Relaxed surfaces of SnScZr2 (Cmcm)

Miller indices refer to the conventional cell with roughly a = 6.3 Å, b = 11.0 Å, c = 5.2 Å. A slab's termination, or an adsorbate's site, needn't be the most stable one. Unless it was free, the lattice is the bulk crystal's, which may come from another functional.

A (221) slab (10 Sc, 10 Sn and 20 Zr atoms), relaxed in r2SCAN:
40
Lattice="6.3917 0 0 3.0274 11.6509 0 0 0 25.1063" pbc="T T F"
Sn 3.219 4.937 7.545
Sc 4.674 10.738 7.5
Zr 6.317 4.754 7.606
Zr 7.856 10.782 7.636
Sc 8.034 7.517 7.927
Sn 6.546 1.716 7.962
Zr 3.423 1.8 8.005
Zr 4.913 7.479 8.038
Sc 1.642 3.607 9.91
Zr 4.891 3.617 9.925
Sn 3.228 9.423 9.888
Zr 6.41 9.444 9.911
Zr 1.848 0.438 10.347
Sc 5.091 0.426 10.427
Zr 3.347 6.317 10.375
Sn 6.532 6.281 10.35
Zr 3.352 2.323 12.32
Sn 6.604 2.32 12.339
Zr 4.866 8.162 12.293
Sc 8.043 8.177 12.303
Zr 1.862 5 12.813
Sc 5.077 4.984 12.803
Zr 3.377 10.838 12.787
Sn 6.517 10.842 12.767
Sc 5.002 1.085 14.679
Zr 3.382 6.845 14.732
Zr 1.853 1.073 14.759
Sn 6.589 6.881 14.756
Sn 3.501 3.739 15.219
Zr 6.71 3.718 15.195
Zr 8.229 9.545 15.181
Sc 5.087 9.555 15.196
Zr 1.815 5.683 17.069
Zr 3.305 11.362 17.102
Sn 6.575 11.446 17.144
Sc 5.086 5.645 17.18
Zr 5.265 2.38 17.471
Zr 6.804 8.408 17.5
Sc 2.055 2.423 17.606
Sn 3.51 8.224 17.561

A (041) slab (10 Sc, 10 Sn and 20 Zr atoms), relaxed in r2SCAN:
40
Lattice="6.221 0 0 3.1105 11.7213 0 0 0 25.1892" pbc="T T F"
Sc 3.11 0.297 7.505
Sn 6.221 0.046 7.579
Zr 4.707 6.067 7.623
Zr 7.735 6.067 7.623
Sc 6.221 3.17 7.691
Sn 3.11 3.36 7.868
Zr 4.726 9.184 7.924
Zr 7.716 9.184 7.924
Zr 1.559 1.481 9.944
Zr 4.662 1.481 9.944
Sn 3.11 7.328 9.952
Sc 6.221 7.386 10.073
Zr 1.535 4.596 10.252
Zr 4.685 4.596 10.252
Sc 3.11 10.394 10.321
Sn 6.221 10.487 10.306
Sn 3.11 2.834 12.387
Zr 4.668 8.683 12.444
Zr 7.774 8.683 12.444
Sc 6.221 2.879 12.471
Zr 1.557 0.086 12.746
Zr 4.664 0.086 12.746
Sc 3.11 5.89 12.718
Sn 6.221 5.935 12.803
Zr 1.575 4.174 14.937
Zr 4.646 4.174 14.937
Sn 6.221 10.004 14.883
Sc 3.11 10.097 14.868
Sc 3.11 1.384 15.116
Sn 6.221 1.441 15.238
Zr 4.67 7.289 15.245
Zr 7.772 7.289 15.245
Sn 6.221 5.41 17.321
Zr 4.726 11.307 17.266
Zr 7.716 11.307 17.266
Sc 3.11 5.599 17.498
Zr 1.596 2.702 17.566
Zr 4.625 2.702 17.566
Sn 3.11 8.724 17.61
Sc 6.221 8.472 17.684

A (110) slab (6 Sc, 6 Sn and 12 Zr atoms), relaxed in r2SCAN:
24
Lattice="5.1529 0 0 0 6.3917 0 0 0 29.4708" pbc="T T F"
Sn 3.865 0.026 7.546
Zr 3.865 3.036 7.659
Sc 1.288 5.009 8.241
Zr 1.288 1.929 8.355
Sc 3.865 1.329 10.327
Zr 3.865 4.561 10.279
Zr 1.288 3.1 11.082
Sn 1.288 6.233 11.078
Sn 3.865 2.91 12.952
Zr 3.865 6.049 12.972
Sc 1.288 1.4 13.764
Zr 1.288 4.557 13.79
Zr 3.865 1.161 15.681
Sc 3.865 4.318 15.706
Sn 1.288 2.808 16.518
Zr 1.288 6.061 16.499
Zr 3.865 2.618 18.389
Sn 3.865 5.877 18.393
Sc 1.288 4.389 19.144
Zr 1.288 1.157 19.192
Zr 3.865 3.788 21.116
Sc 3.865 0.708 21.23
Zr 1.288 2.682 21.812
Sn 1.288 5.692 21.924

A (001) slab (6 Sc, 6 Sn and 12 Zr atoms), relaxed in r2SCAN:
24
Lattice="6.221 0 0 3.1105 5.5838 0 0 0 27.8822" pbc="T T F"
Sc 3.11 3.567 7.435
Sn 6.221 3.638 7.447
Zr 1.582 0.838 7.606
Zr 4.639 0.838 7.606
Zr 4.667 4.695 10.034
Zr 7.775 4.695 10.034
Sn 3.11 1.872 10.088
Sc 6.221 1.94 10.092
Sc 3.11 3.613 12.64
Zr 1.555 0.852 12.674
Zr 4.666 0.852 12.674
Sn 6.221 3.692 12.654
Sn 3.11 1.891 15.229
Sc 6.221 1.971 15.242
Zr 4.666 4.732 15.208
Zr 7.776 4.732 15.208
Zr 1.556 0.889 17.848
Zr 4.665 0.889 17.848
Sc 3.11 3.644 17.79
Sn 6.221 3.712 17.794
Zr 4.693 4.746 20.276
Zr 7.749 4.746 20.276
Sn 3.11 1.946 20.436
Sc 6.221 2.017 20.448

A (331) slab (12 Sc, 12 Sn and 24 Zr atoms), relaxed in r2SCAN:
48
Lattice="6.3917 0 0 3.0274 16.3861 0 0 0 24.497" pbc="T T F"
Sc 4.572 16.155 7.533
Sn 6.493 2.408 7.624
Zr 7.768 16.193 7.677
Zr 3.475 2.323 7.784
Sn 3.198 10.471 8.38
Sc 8.013 13.063 8.409
Zr 6.287 10.282 8.479
Zr 4.895 13.045 8.522
Sc 1.56 4.636 9.071
Zr 4.67 4.56 9.18
Sn 6.504 7.316 9.244
Zr 3.374 7.477 9.214
Sn 3.2 15.193 10.107
Zr 6.366 15.237 10.136
Zr 1.823 1.498 10.21
Sc 5.111 1.499 10.279
Zr 4.85 9.452 10.923
Sc 8.019 9.468 10.898
Zr 3.367 12.218 11.002
Sn 6.519 12.176 10.985
Zr 3.356 3.676 11.731
Sn 6.606 3.713 11.725
Zr 1.901 6.394 11.804
Sc 5.08 6.35 11.817
Zr 4.827 14.307 12.693
Sc 8.04 14.351 12.68
Zr 0.345 0.639 12.766
Sn 3.487 0.602 12.772
Zr 3.362 8.484 13.495
Sn 6.602 8.526 13.512
Sc 5.101 11.233 13.599
Zr 8.27 11.249 13.574
Sc 4.982 2.816 14.218
Zr 1.878 2.817 14.287
Sn 3.529 5.508 14.39
Zr 6.754 5.464 14.361
Zr 3.354 13.224 15.283
Sn 6.616 13.386 15.253
Zr 8.45 16.141 15.317
Sc 5.168 16.065 15.426
Zr 1.833 7.657 15.975
Zr 6.833 10.419 16.018
Sc 5.107 7.638 16.088
Sn 3.531 10.23 16.117
Zr 6.618 1.992 16.713
Zr 5.352 4.508 16.82
Sn 3.6 1.907 16.873
Sc 2.157 4.546 16.964

A (010) slab (6 Sc, 6 Sn and 12 Zr atoms), relaxed in r2SCAN:
24
Lattice="5.1529 0 0 0 6.221 0 0 0 30.1023" pbc="T T F"
Sc 1.288 0 7.415
Sn 1.288 3.11 7.637
Zr 3.865 1.546 8.58
Zr 3.865 4.675 8.58
Zr 1.288 1.531 10.331
Zr 1.288 4.69 10.331
Sn 3.865 3.11 11.319
Sc 3.865 0 11.444
Sc 1.288 3.11 13.083
Sn 1.288 0 13.168
Zr 3.865 1.556 14.184
Zr 3.865 4.665 14.184
Zr 1.288 1.556 15.918
Zr 1.288 4.665 15.918
Sn 3.865 0 16.934
Sc 3.865 3.11 17.019
Sc 1.288 0 18.658
Sn 1.288 3.11 18.783
Zr 3.865 1.531 19.772
Zr 3.865 4.69 19.772
Zr 1.288 1.546 21.522
Zr 1.288 4.675 21.522
Sn 3.865 3.11 22.466
Sc 3.865 0 22.687

A (332) slab (14 Sc, 14 Sn and 28 Zr atoms), relaxed in r2SCAN:
56
Lattice="6.3917 0 0 -0.3369 18.8974 0 0 0 25.4578" pbc="T T F"
Sc 0.994 17.484 7.539
Zr 3.221 1.426 8.131
Zr 3.903 17.659 8.052
Sn 0.002 1.155 8.291
Sn 3.097 4.435 8.293
Zr 6.194 4.172 8.372
Sc 1.552 6.893 8.993
Sc 4.673 10.054 8.992
Zr 4.835 6.817 9.09
Zr 1.47 10.12 9.081
Zr 2.95 15.632 9.699
Sn -0.209 15.829 9.739
Zr 0.075 12.621 9.844
Sn 3.195 12.57 9.785
Zr 1.733 18.443 10.275
Sc 1.533 2.723 10.474
Zr 4.716 2.711 10.507
Sc 4.79 18.411 10.633
Sn 0.073 5.312 11.241
Zr -0.006 8.506 11.216
Sn 3.204 8.473 11.18
Zr 3.317 5.357 11.273
Zr 1.468 14.213 11.935
Sc 4.669 14.227 11.909
Zr 4.895 11.022 12.029
Sc 1.751 11.022 12.067
Sn 3.16 16.826 12.707
Zr 0.083 16.869 12.707
Sn 0.204 1.124 12.751
Zr 3.281 1.082 12.75
Sc 1.614 6.928 13.391
Zr 4.861 6.928 13.429
Zr 1.896 3.737 13.523
Sc 5.087 3.723 13.548
Zr 3.371 9.444 14.242
Zr 0.047 12.593 14.185
Sn 3.291 12.639 14.217
Sn 0.16 9.477 14.278
Sc 4.629 18.437 14.825
Sc 1.832 15.227 14.984
Zr 5.04 15.239 14.951
Zr 1.294 18.405 15.183
Zr 3.289 5.329 15.613
Sn 3.573 2.122 15.719
Sn 0.169 5.38 15.673
Zr 0.414 2.318 15.759
Zr 1.894 7.83 16.377
Zr 4.921 11.134 16.368
Sc 5.083 7.896 16.465
Sc 1.812 11.057 16.465
Zr 3.562 13.778 17.086
Sn 0.267 13.515 17.165
Sn 3.362 16.796 17.166
Zr 0.143 16.524 17.326
Zr 5.853 0.292 17.406
Sc 2.37 0.466 17.919

A (113) slab (14 Sc, 14 Sn and 28 Zr atoms), relaxed in r2SCAN:
56
Lattice="6.3917 0 0 2.6905 17.0988 0 0 0 26.2101" pbc="T T F"
Sn 5.931 15.7 7.605
Zr 2.563 15.68 7.689
Sc 4.715 5.434 8.201
Zr 1.409 5.203 8.316
Sc 4.325 13.23 8.331
Zr 7.623 13.2 8.495
Sn 3.183 2.885 8.865
Zr 6.378 2.931 8.864
Sn 2.899 10.579 9.065
Zr 6.1 10.628 9.209
Sc 1.697 0.245 9.647
Zr 4.911 0.281 9.666
Sc 1.285 8.028 9.805
Zr 4.549 8.073 9.958
Zr 6.104 14.748 10.544
Sn 2.86 14.788 10.567
Sn 6.206 5.418 10.822
Zr 3.01 5.494 10.797
Zr 4.538 12.144 11.333
Sc 7.781 12.139 11.402
Zr 1.468 2.865 11.517
Sc 4.656 2.84 11.593
Zr 2.999 9.524 12.069
Sn 6.175 9.616 12.129
Sn 3.236 0.231 12.405
Zr 6.396 0.249 12.429
Zr 1.449 7.017 12.936
Sc 4.711 6.998 12.985
Sc 4.371 14.759 13.225
Zr 7.633 14.741 13.274
Sn 3.156 4.427 13.805
Zr 6.388 4.41 13.781
Sn 2.907 12.142 14.081
Zr 6.083 12.233 14.141
Sc 1.736 1.818 14.618
Zr 4.924 1.793 14.693
Sc 7.693 9.618 14.808
Zr 4.545 9.613 14.877
Sn 2.877 16.34 15.388
Zr 6.072 16.263 15.413
Sn 6.222 6.97 15.643
Zr 2.978 7.01 15.666
Zr 4.533 13.684 16.252
Sc 7.798 13.73 16.405
Zr 1.481 4.378 16.544
Sc 4.695 4.414 16.563
Zr 2.982 11.13 17.002
Sn 6.183 11.178 17.145
Zr 6.405 1.727 17.346
Sn 3.208 1.773 17.346
Zr 1.459 8.558 17.715
Sc 4.757 8.527 17.879
Zr 7.673 16.554 17.894
Sc 4.367 16.324 18.009
Zr 6.519 6.077 18.521
Sn 3.152 6.057 18.605

A (111) slab (6 Sc, 6 Sn and 12 Zr atoms), relaxed in r2SCAN with the first 8 atoms held:
24
Lattice="6.3917 0 0 3.0274 7.4892 0 0 0 24.9414" pbc="T T F"
Sn 6.523 3.568 11.239
Zr 3.366 3.553 11.253
Sn 3.233 6.67 11.848
Zr 6.39 6.685 11.834
Zr 1.851 1.58 13.124
Sc 5.083 1.566 13.137
Zr 4.877 4.715 13.702
Sc 8.037 4.728 13.689
Sn 0.176 0.031 7.591
Zr 3.4 0.204 7.601
Zr 6.316 3.01 8.101
Sn 3.241 3.148 8.153
Zr 4.873 5.517 9.337
Sc 8.075 5.466 9.313
Zr 4.882 1.144 9.981
Sc 1.638 1.186 9.984
Zr 3.377 7.061 15.046
Sn 6.526 7.095 14.972
Zr 3.352 2.808 15.534
Sn 6.561 2.756 15.579
Zr 8.232 5.071 16.84
Sc 5.1 5.187 16.923
Zr 1.906 0.933 17.218
Sc 4.985 0.766 17.315

A (113) slab (14 Sc, 14 Sn and 28 Zr atoms), relaxed in r2SCAN:
56
Lattice="6.3917 0 0 2.6905 17.0988 0 0 0 26.2226" pbc="T T F"
Sc 4.345 13.282 7.651
Zr 7.67 13.319 7.781
Sn 3.178 2.662 8.122
Zr 6.383 2.804 8.247
Sn 2.873 10.665 8.34
Zr 6.039 10.737 8.498
Sc 1.722 0.095 8.755
Zr 4.875 0.131 8.845
Sc 1.301 8.117 9.104
Zr 4.557 8.175 9.22
Zr 3.04 5.311 9.763
Sn 6.242 5.44 9.835
Zr 6.118 14.689 9.847
Sn 2.859 14.764 9.844
Zr 4.52 12.156 10.615
Zr 1.467 2.833 10.732
Sc 7.778 12.146 10.656
Sc 4.663 2.831 10.753
Zr 3.024 9.581 11.389
Sn 6.192 9.608 11.411
Zr 6.349 0.234 11.496
Sn 3.219 0.2 11.573
Zr 1.508 6.958 12.039
Sc 4.719 6.969 12.09
Sc 4.354 14.765 12.515
Zr 7.564 14.763 12.498
Zr 6.362 4.448 12.903
Sn 3.144 4.453 12.866
Zr 6.084 12.127 13.319
Sn 2.911 12.123 13.357
Sc 1.701 1.81 13.707
Zr 4.883 1.813 13.725
Sc 7.727 9.606 14.132
Zr 4.547 9.617 14.184
Sn 2.836 16.375 14.65
Zr 6.097 16.341 14.727
Zr 3.031 6.995 14.833
Sn 6.255 6.967 14.812
Zr 4.588 13.743 15.491
Sc 7.784 13.745 15.47
Zr 1.535 4.419 15.607
Sc 4.668 4.429 15.566
Sn 3.196 1.811 16.379
Zr 6.328 1.887 16.376
Sn 6.205 11.135 16.387
Zr 3.014 11.264 16.46
Zr 1.497 8.4 17.002
Sc 4.753 8.459 17.119
Zr 7.572 16.444 17.378
Sc 4.333 16.481 17.468
Zr 6.408 5.839 17.725
Sn 3.182 5.91 17.883
Zr 6.064 13.771 17.976
Sn 2.877 13.913 18.1
Zr 4.777 3.256 18.442
Sc 1.71 3.294 18.571

A (332) slab (14 Sc, 14 Sn and 28 Zr atoms), relaxed in r2SCAN:
56
Lattice="6.3917 0 0 -0.3369 18.8974 0 0 0 25.4239" pbc="T T F"
Sn 3.261 0.216 7.574
Zr 6.338 0.176 7.658
Sc 1.688 2.686 8.312
Sc 4.654 5.843 8.337
Zr 4.98 2.626 8.432
Zr 1.456 5.887 8.431
Zr 2.914 11.404 9.033
Sn -0.172 11.584 8.994
Sn 3.18 8.363 9.104
Zr 0.072 8.419 9.164
Sc 4.642 14.102 9.632
Sc 1.335 17.39 9.578
Zr 1.533 14.049 9.734
Zr 4.604 17.49 9.655
Sn 0.182 1.096 10.538
Sn 3.248 4.242 10.525
Zr 3.384 1.024 10.566
Zr 0.047 4.325 10.551
Zr 1.506 10.011 11.246
Sc 4.66 10.022 11.197
Sc 1.741 6.788 11.392
Zr 4.87 6.821 11.365
Sn -0.132 15.776 11.796
Zr 3.041 15.836 11.807
Sn 3.151 12.624 11.905
Zr -0.012 12.664 11.942
Sc 1.664 2.727 12.692
Zr 4.934 2.719 12.717
Sc 4.728 18.35 12.732
Zr 1.458 18.357 12.707
Zr 0.012 8.412 13.482
Sn 3.241 8.452 13.519
Zr 3.35 5.241 13.617
Sn 0.132 5.3 13.627
Sc 4.651 14.288 14.032
Zr 1.522 14.255 14.059
Sc 1.731 11.054 14.227
Zr 4.885 11.065 14.178
Sn 0.155 1.083 14.886
Zr 3.345 1.154 14.858
Zr -0.047 16.751 14.873
Sn 3.144 16.835 14.899
Zr 4.859 7.027 15.69
Zr 1.788 3.586 15.769
Sc 5.056 3.686 15.846
Sc 1.75 6.974 15.792
Zr -0.072 12.657 16.26
Sn 3.211 12.713 16.32
Sn 0.172 9.492 16.43
Zr 3.478 9.673 16.391
Zr 4.935 15.189 16.993
Zr 1.411 18.45 16.992
Sc 1.737 15.234 17.087
Sc 4.704 18.39 17.112
Zr 0.39 2.003 17.766
Sn 3.467 1.963 17.85

A (331) slab (12 Sc, 12 Sn and 24 Zr atoms), relaxed in r2SCAN:
48
Lattice="6.3917 0 0 3.0274 16.3861 0 0 0 24.4579" pbc="T T F"
Zr 6.289 0.486 7.643
Sn 3.188 0.656 7.572
Sc 1.582 3.229 7.637
Zr 4.885 3.204 7.738
Sc 4.69 11.327 8.347
Zr 7.887 11.389 8.422
Sn 3.186 13.957 8.47
Zr 6.466 14.036 8.496
Sn 3.252 5.532 9.041
Sc 1.656 8.214 9.139
Zr 4.908 8.19 9.241
Zr 6.41 5.455 9.274
Sn 6.523 2.398 10.143
Sc 4.67 16.097 10.094
Zr 7.897 16.101 10.131
Zr 3.349 2.497 10.162
Sn 3.238 10.345 10.858
Zr 6.417 10.392 10.862
Zr 4.873 13.053 11.048
Sc 8.107 13.032 11.074
Sc 1.655 4.604 11.743
Zr 4.908 4.604 11.741
Zr 3.356 7.319 11.685
Sn 6.53 7.337 11.737
Zr 1.82 1.514 12.717
Sc 5.073 1.513 12.715
Sn 3.226 15.167 12.721
Zr 6.4 15.185 12.773
Zr 4.883 9.451 13.41
Sc 8.041 9.472 13.384
Zr 3.339 12.112 13.595
Sn 6.518 12.159 13.6
Zr 3.38 3.62 14.296
Sn 6.597 3.72 14.315
Zr 1.859 6.403 14.327
Sc 5.086 6.406 14.364
Zr 0.318 0.662 15.184
Zr 4.848 14.314 15.217
Sc 8.1 14.29 15.319
Sn 3.476 0.586 15.417
Zr 3.29 8.468 15.962
Sn 6.57 8.546 15.988
Zr 8.261 11.115 16.036
Sc 5.066 11.177 16.111
Zr 1.844 2.914 16.72
Sc 5.147 2.888 16.821
Zr 6.831 5.632 16.815
Sn 3.54 5.462 16.886
